Relaxed structures: TiNb10

In TiNb10, one Nb atom in 30 (site 1 of 5) was replaced by Sc, Mo or Ta. All runs used one cell of 33 atoms, in which the atoms and the lattice relaxed.

TiNb10 (C2/m), relaxed in r2SCAN+rVV10:
{"group": "C2/m", "cell": {"a": 13.534, "b": 4.682, "c": 7.119, "beta": 119.87}, "sites": [["Nb", "4i", 0.0437, 0.5, 0.7301], ["Nb", "4i", 0.0926, 0, 0.4583], ["Nb", "4i", 0.1376, 0.5, 0.1828], ["Nb", "4i", 0.1814, 0, 0.9086], ["Nb", "4i", 0.2296, 0.5, 0.6419], ["Ti", "2a", 0, 0, 0]]}

Sc substituting for Nb (site 1 of 5) in TiNb10 (C2/m), 1 in 30, relaxed in r2SCAN:
33
Lattice="-3.6013 0 6.1717 6.8708 7.0341 -0.0065 -6.8708 7.0341 0.0065" pbc="T T T"
Ti -0.034 4.693 0.008
Ti -0.034 9.375 0.008
Nb -2.826 4.694 0.567
Nb 4.036 7.034 0.576
Nb -2.826 9.374 0.567
Nb 1.221 2.345 1.12
Nb 1.203 7.034 1.141
Nb 1.221 11.723 1.12
Nb -1.607 2.431 1.649
Nb -1.607 11.637 1.649
Nb -1.545 7.034 1.682
Nb 2.405 4.685 2.211
Nb -4.347 7.034 2.221
Nb 2.405 9.383 2.211
Nb -0.387 4.671 2.843
Sc -7.219 7.034 2.786
Nb -0.387 9.397 2.843
Nb -3.208 4.686 3.349
Nb 3.589 7.034 3.294
Nb -3.208 9.382 3.349
Nb -5.974 4.632 3.99
Nb 0.791 7.034 3.956
Nb -5.974 9.436 3.99
Nb -2.017 2.342 4.509
Nb -2.041 7.034 4.542
Nb -2.017 11.726 4.509
Nb -4.819 2.332 5.048
Nb -4.829 7.034 5.015
Nb -4.819 11.736 5.048
Nb -0.793 4.694 5.624
Nb -0.793 9.374 5.624
Nb -7.628 7.034 5.706
Ti 3.318 7.034 5.99

Sc substituting for Nb (site 1 of 5) in TiNb10 (C2/m), 1 in 30, relaxed in PBEsol:
33
Lattice="-3.5352 0 6.1529 6.7485 6.9675 -0.0042 -6.7485 6.9675 0.0042" pbc="T T T"
Ti -0.025 4.645 0.008
Ti -0.025 9.29 0.008
Nb -2.778 4.648 0.562
Nb 3.967 6.968 0.584
Nb -2.778 9.287 0.562
Nb 1.198 2.317 1.122
Nb 1.191 6.968 1.134
Nb 1.198 11.618 1.122
Nb -1.581 2.395 1.642
Nb -1.581 11.54 1.642
Nb -1.526 6.968 1.673
Nb 2.365 4.643 2.21
Nb -4.27 6.968 2.216
Nb 2.365 9.292 2.21
Nb -0.383 4.627 2.825
Sc -7.094 6.968 2.777
Nb -0.383 9.308 2.825
Nb -3.145 4.643 3.345
Nb 3.525 6.968 3.31
Nb -3.145 9.292 3.345
Nb 0.788 6.968 3.939
Nb -5.871 4.593 3.969
Nb -5.871 9.342 3.969
Nb -1.977 2.315 4.491
Nb -1.993 6.968 4.52
Nb -1.977 11.62 4.491
Nb -4.736 2.314 5.032
Nb -4.746 6.968 5
Nb -4.736 11.621 5.032
Nb -0.771 4.648 5.602
Nb -0.771 9.287 5.602
Nb -7.494 6.968 5.666
Ti 3.248 6.968 6.007

Sc substituting for Nb (site 1 of 5) in TiNb10 (C2/m), 1 in 30, relaxed in r2SCAN+rVV10:
33
Lattice="-3.5896 0 6.1566 6.8468 7.0173 -0.0075 -6.8468 7.0173 0.0075" pbc="T T T"
Ti -0.031 4.68 0.008
Ti -0.031 9.355 0.008
Nb -2.817 4.684 0.566
Nb 4.024 7.017 0.575
Nb -2.817 9.351 0.566
Nb 1.215 2.338 1.119
Nb 1.202 7.017 1.137
Nb 1.215 11.696 1.119
Nb -1.602 2.419 1.644
Nb -1.602 11.615 1.644
Nb -1.543 7.017 1.677
Nb 2.397 4.675 2.206
Nb -4.337 7.017 2.218
Nb 2.397 9.36 2.206
Nb -0.387 4.66 2.833
Sc -7.196 7.017 2.781
Nb -0.387 9.374 2.833
Nb -3.196 4.675 3.342
Nb 3.578 7.017 3.29
Nb -3.196 9.36 3.342
Nb 0.791 7.017 3.945
Nb -5.956 4.623 3.979
Nb -5.956 9.411 3.979
Nb -2.01 2.335 4.496
Nb -2.032 7.017 4.527
Nb -2.01 11.7 4.496
Nb -4.803 2.326 5.035
Nb -4.813 7.017 5.004
Nb -4.803 11.708 5.035
Nb -0.789 4.682 5.608
Nb -0.789 9.353 5.608
Nb -7.604 7.017 5.686
Ti 3.299 7.017 5.986

Mo substituting for Nb (site 1 of 5) in TiNb10 (C2/m), 1 in 30, relaxed in r2SCAN:
33
Lattice="-3.5259 0 6.1562 6.7625 7.0625 0.0129 -6.7625 7.0625 -0.0129" pbc="T T T"
Ti 0.005 4.712 0.002
Ti 0.005 9.413 0.002
Ti -6.781 7.062 0.086
Nb 3.974 7.062 0.549
Nb -2.778 4.713 0.553
Nb -2.778 9.412 0.553
Nb 1.229 2.36 1.122
Nb 1.231 7.062 1.144
Nb 1.229 11.765 1.122
Nb -1.549 7.062 1.633
Nb -1.531 2.32 1.679
Nb -1.531 11.805 1.679
Nb 2.399 4.706 2.218
Nb -4.418 7.062 2.211
Nb 2.399 9.419 2.218
Nb -0.361 4.719 2.822
Mo -7.145 7.062 2.812
Nb -0.361 9.406 2.822
Nb -3.165 4.707 3.324
Nb -3.165 9.417 3.324
Nb 3.65 7.062 3.354
Nb -5.942 4.741 3.928
Nb -5.942 9.384 3.928
Nb 0.85 7.062 3.964
Nb -1.992 2.375 4.501
Nb -1.991 7.062 4.477
Nb -1.992 11.75 4.501
Nb -4.737 2.348 5.034
Nb -4.728 7.062 5.034
Nb -4.737 11.777 5.034
Nb -7.516 7.062 5.522
Nb -0.74 4.708 5.589
Nb -0.74 9.417 5.589

Mo substituting for Nb (site 1 of 5) in TiNb10 (C2/m), 1 in 30, relaxed in PBEsol:
33
Lattice="-3.4895 0 6.1364 6.6763 6.9772 0.0035 -6.6763 6.9772 -0.0035" pbc="T T T"
Ti 0 4.653 0.001
Ti 0 9.301 0.001
Ti -6.69 6.977 0.073
Nb 3.926 6.977 0.549
Nb -2.742 4.654 0.558
Nb -2.742 9.3 0.558
Nb 1.207 2.329 1.117
Nb 1.208 6.977 1.139
Nb 1.207 11.626 1.117
Nb -1.538 6.977 1.638
Nb -1.519 2.292 1.674
Nb -1.519 11.663 1.674
Nb 2.364 4.649 2.211
Nb -4.357 6.977 2.209
Nb 2.364 9.305 2.211
Nb -0.367 4.658 2.805
Mo -7.057 6.977 2.802
Nb -0.367 9.296 2.805
Nb -3.122 4.649 3.323
Nb 3.596 6.977 3.339
Nb -3.122 9.305 3.323
Nb -5.868 4.682 3.915
Nb 0.831 6.977 3.942
Nb -5.868 9.272 3.915
Nb -1.964 2.337 4.483
Nb -1.966 6.977 4.462
Nb -1.964 11.617 4.483
Nb -4.683 2.321 5.016
Nb -4.678 6.977 5.017
Nb -4.683 11.633 5.016
Nb -7.425 6.977 5.522
Nb -0.74 4.65 5.571
Nb -0.74 9.304 5.571

Mo substituting for Nb (site 1 of 5) in TiNb10 (C2/m), 1 in 30, relaxed in r2SCAN+rVV10:
33
Lattice="-3.5232 0 6.1482 6.7485 7.0322 0.0078 -6.7485 7.0322 -0.0078" pbc="T T T"
Ti 0.004 4.691 0.002
Ti 0.004 9.374 0.002
Ti -6.766 7.032 0.085
Nb 3.968 7.032 0.546
Nb -2.77 4.692 0.555
Nb -2.77 9.373 0.555
Nb 1.223 2.35 1.12
Nb 1.224 7.032 1.142
Nb 1.223 11.715 1.12
Nb -1.549 7.032 1.634
Nb -1.53 2.31 1.677
Nb -1.53 11.755 1.677
Nb 2.393 4.686 2.213
Nb -4.409 7.032 2.209
Nb 2.393 9.378 2.213
Nb -0.364 4.698 2.816
Mo -7.133 7.032 2.811
Nb -0.364 9.367 2.816
Nb -3.161 4.687 3.322
Nb 3.638 7.032 3.348
Nb -3.161 9.378 3.322
Nb -5.933 4.721 3.925
Nb -5.933 9.344 3.925
Nb 0.845 7.032 3.956
Nb -1.989 2.363 4.494
Nb -1.988 7.032 4.471
Nb -1.989 11.701 4.494
Nb -4.729 2.339 5.027
Nb -4.721 7.032 5.028
Nb -4.729 11.726 5.027
Nb -7.506 7.032 5.521
Nb -0.744 4.688 5.581
Nb -0.744 9.377 5.581

Ta substituting for Nb (site 1 of 5) in TiNb10 (C2/m), 1 in 30, relaxed in r2SCAN:
33
Lattice="-3.5686 0 6.19 6.8028 7.0319 -0.0106 -6.8028 7.0319 0.0106" pbc="T T T"
Nb -2.795 4.686 0.575
Nb 4.025 7.032 0.579
Nb -2.795 9.378 0.575
Nb 1.206 2.33 1.134
Nb 1.22 7.032 1.125
Nb 1.206 11.734 1.134
Nb -1.557 2.348 1.668
Nb -1.554 7.032 1.679
Nb -1.557 11.716 1.668
Nb 2.396 4.687 2.205
Nb -4.391 7.032 2.216
Nb 2.396 9.377 2.205
Nb -0.377 4.686 2.839
Ta -7.169 7.032 2.839
Nb -0.377 9.378 2.839
Nb 3.602 7.032 3.342
Nb -3.189 4.683 3.356
Nb -3.189 9.38 3.356
Nb -5.965 4.682 3.982
Nb 0.831 7.032 3.971
Nb -5.965 9.382 3.982
Nb -2.003 2.325 4.513
Nb -2.014 7.032 4.528
Nb -2.003 11.739 4.513
Nb -4.807 7.032 5.043
Nb -4.785 2.346 5.057
Nb -4.785 11.717 5.057
Nb -0.777 4.687 5.625
Nb -7.574 7.032 5.645
Nb -0.777 9.377 5.625
Ti -3.571 4.691 6.189
Ti 3.236 7.032 6.159
Ti -3.571 9.373 6.189

Ta substituting for Nb (site 1 of 5) in TiNb10 (C2/m), 1 in 30, relaxed in PBEsol:
33
Lattice="-3.509 0 6.1556 6.6993 6.9702 -0.0048 -6.6993 6.9702 0.0048" pbc="T T T"
Nb -2.752 4.646 0.567
Nb 3.958 6.97 0.579
Nb -2.752 9.295 0.567
Nb 1.191 2.31 1.129
Nb 1.202 6.97 1.119
Nb 1.191 11.63 1.129
Nb -1.54 2.327 1.663
Nb -1.532 6.97 1.669
Nb -1.54 11.614 1.663
Nb 2.361 4.645 2.204
Nb -4.32 6.97 2.208
Nb 2.361 9.295 2.204
Nb -0.373 4.644 2.817
Ta -7.065 6.97 2.814
Nb -0.373 9.296 2.817
Nb -3.132 4.643 3.342
Nb 3.55 6.97 3.337
Nb -3.132 9.297 3.342
Nb -5.87 4.642 3.949
Nb 0.82 6.97 3.946
Nb -5.87 9.299 3.949
Nb -1.965 2.307 4.486
Nb -1.971 6.97 4.498
Nb -1.965 11.634 4.486
Nb -4.71 2.325 5.031
Nb -4.722 6.97 5.015
Nb -4.71 11.615 5.031
Nb -0.759 4.645 5.593
Nb -7.453 6.97 5.605
Nb -0.759 9.295 5.593
Ti 3.19 6.97 6.137
Ti -3.509 4.648 6.154
Ti -3.509 9.292 6.154

Ta substituting for Nb (site 1 of 5) in TiNb10 (C2/m), 1 in 30, relaxed in r2SCAN+rVV10:
33
Lattice="-3.5618 0 6.1807 6.7835 7.0064 -0.0142 -6.7835 7.0064 0.0142" pbc="T T T"
Nb -2.786 4.669 0.574
Nb 4.013 7.006 0.575
Nb -2.786 9.343 0.574
Nb 1.201 2.321 1.132
Nb 1.216 7.006 1.123
Nb 1.201 11.692 1.132
Nb -1.556 2.339 1.666
Nb -1.551 7.006 1.675
Nb -1.556 11.673 1.666
Nb 2.388 4.669 2.201
Nb -4.38 7.006 2.216
Nb 2.388 9.344 2.201
Nb -0.378 4.669 2.832
Ta -7.152 7.006 2.836
Nb -0.378 9.344 2.832
Nb 3.59 7.006 3.336
Nb -3.18 4.667 3.353
Nb -3.18 9.346 3.353
Nb -5.95 4.665 3.977
Nb 0.827 7.006 3.963
Nb -5.95 9.348 3.977
Nb -1.999 2.317 4.506
Nb -2.009 7.006 4.52
Nb -1.999 11.696 4.506
Nb -4.793 7.006 5.036
Nb -4.774 2.338 5.05
Nb -4.774 11.675 5.05
Nb -0.779 4.67 5.615
Nb -7.557 7.006 5.638
Nb -0.779 9.343 5.615
Ti 3.222 7.006 6.148
Ti -3.563 4.674 6.179
Ti -3.563 9.339 6.179
